Computed properties of KAu2PO4 (I-42m)

This crystal was derived from KAg2PO4 (I-42m; itself a constructed crystal) by replacing Ag by Au.

Method
Structure relaxed by r2SCAN in the program VASP. Relaxed separately: PBEsol (VASP) and the machine-learned potential MACE-MPA-0.

Computing times, on virtual CPUs of a shared Intel Xeon server
Method | k-points | One run
r2SCAN (VASP) | 10×10×10 | not given
r2SCAN (GPAW) | 10×10×10 | 5.5 min on 8 CPUs
PBEsol (VASP) | 10×10×10 | not given
LAK (VASP) | 10×10×10 | not given
HSE06 (VASP) | 10×10×10 | not given
MACE-MPA-0 | n/a | under 1 s on 1 CPU
One run is the wall time to compute the 8-atom cell from scratch, at fixed geometry with those k-points, plus any analysis of its bands, orbitals and charges, which differs between methods. HSE06 (VASP) takes its exact exchange from every second k-point along each axis.

A machine-learned potential finds that this structure, once disturbed, distorts and gains at least 157 meV per atom. The formation energy's elemental references include orthorhombic P. The density of states is a broadened average over interpolated bands, and can be 20% or more from the value at the Fermi level itself.

Structure
The crystal is tetragonal (I-42m). Its primitive cell in POSCAR format:
KAu2PO4
1.0
-2.9657 2.9657 3.2991
2.9657 -2.9657 3.2991
2.9657 2.9657 -3.2991
O P K Au
4 1 1 2
Direct
0.5183 0.5183 0.3045
0.4817 0.7861 0
0.2139 0.2139 0.6955
0.7861 0.4817 0
0.5 0.5 0
0 0 0
0.75 0.25 0.5
0.25 0.75 0.5

Properties
Property | Method and value
Formation energy (eV/atom) | r2SCAN gives −1.297, PBEsol gives −1.163, MACE-MPA-0 gives −1.290
Volume per atom (Å³) | r2SCAN gives 14.51, PBEsol gives 14.20, MACE-MPA-0 gives 15.89
Density of states at E_F (states/eV per atom) | r2SCAN gives 0.06, PBEsol gives 0.11

It has no band gap in r2SCAN, and the states at the Fermi level are mainly Au d and O p.

Stability
At 0 K, MACE-MPA-0 finds it unstable, with imaginary vibration at the zone centre (down to 66i cm⁻¹).